Relaxed crystal structures

LiCoO2 (R-3m), no spin, relaxed in r2SCAN:
{"group": "R-3m", "cell": {"a": 2.809, "c": 13.943}, "sites": [["Li", "3a", 0, 0, 0], ["Co", "3b", 0, 0, 0.5], ["O", "6c", 0, 0, 0.2396]]}

AgAsO2 (P21), relaxed in r2SCAN:
{"group": "P2_1", "cell": {"a": 5.041, "b": 4.583, "c": 5.12, "beta": 90.34}, "sites": [["Ag", "2a", 0.2621, 0.21, 0.4915], ["As", "2a", 0.7777, 0.1969, 0.0315], ["O", "2a", 0.8732, 0.5771, -0.0189], ["O", "2a", 0.7472, 1.2038, 0.3681]]}
